Relaxed surfaces of SSe6Sc7 (R-3)

Miller indices refer to the conventional cell with roughly a = 10.2 Å, c = 9.4 Å. A slab's termination, or an adsorbate's site, needn't be the most stable one. Unless it was free, the lattice is the bulk crystal's, which may come from another functional.

A (12-32) slab (4 S, 28 Sc and 24 Se atoms), relaxed in r2SCAN:
56
Lattice="8.5903 0 0 -1.7214 12.029 0 0 0 23.5169" pbc="T T F"
Se 6.002 0.824 7.412
Se 4.283 4.319 7.412
Se 7.697 6.03 7.419
Se 6.06 9.457 7.392
Se 0.892 2.612 7.455
S 2.579 7.726 7.489
Se 0.858 11.187 7.541
Sc 8.558 0.026 7.895
Sc 3.491 1.732 7.906
Sc 1.733 5.325 7.883
Sc 5.022 6.956 7.882
Sc 0.163 8.546 7.894
Sc 3.398 10.137 7.899
Sc 6.867 3.43 7.974
Sc 2.577 7.759 10.098
Sc 5.963 9.422 10.141
Sc 6.068 1.056 10.185
Sc 0.662 2.629 10.213
Sc 4.474 4.241 10.175
Sc 7.686 5.85 10.184
Sc 0.869 11.137 10.361
Se 3.385 1.735 10.517
S 6.871 3.458 10.492
Se 1.767 5.143 10.5
Se 5.148 6.861 10.524
Se -0.044 8.539 10.513
Se 3.457 10.37 10.521
Se 6.863 12.005 10.509
Se 6.058 0.84 12.999
Se 0.859 2.598 13.008
Se 4.265 4.234 12.996
Se -0.825 6.065 13.004
Se 2.573 7.742 12.993
Se 5.954 9.46 13.017
S 0.85 11.145 13.025
Sc 6.852 3.466 13.156
Sc 3.374 1.519 13.332
Sc 0.035 8.753 13.333
Sc 3.247 10.362 13.342
Sc -1.531 11.974 13.303
Sc 1.758 5.181 13.376
Sc 5.144 6.845 13.419
Sc 0.854 11.174 15.543
Sc 5.951 0.843 15.611
Sc 0.884 2.549 15.622
Sc 4.323 4.466 15.618
Sc 7.559 6.057 15.623
Sc 2.699 7.648 15.635
Sc 5.988 9.278 15.634
Se 6.863 3.417 15.976
S 5.142 6.878 16.028
Se 3.441 1.751 16.105
Se 1.661 5.146 16.125
Se 0.024 8.573 16.097
Se 3.439 10.285 16.105
Se 6.829 11.992 16.062
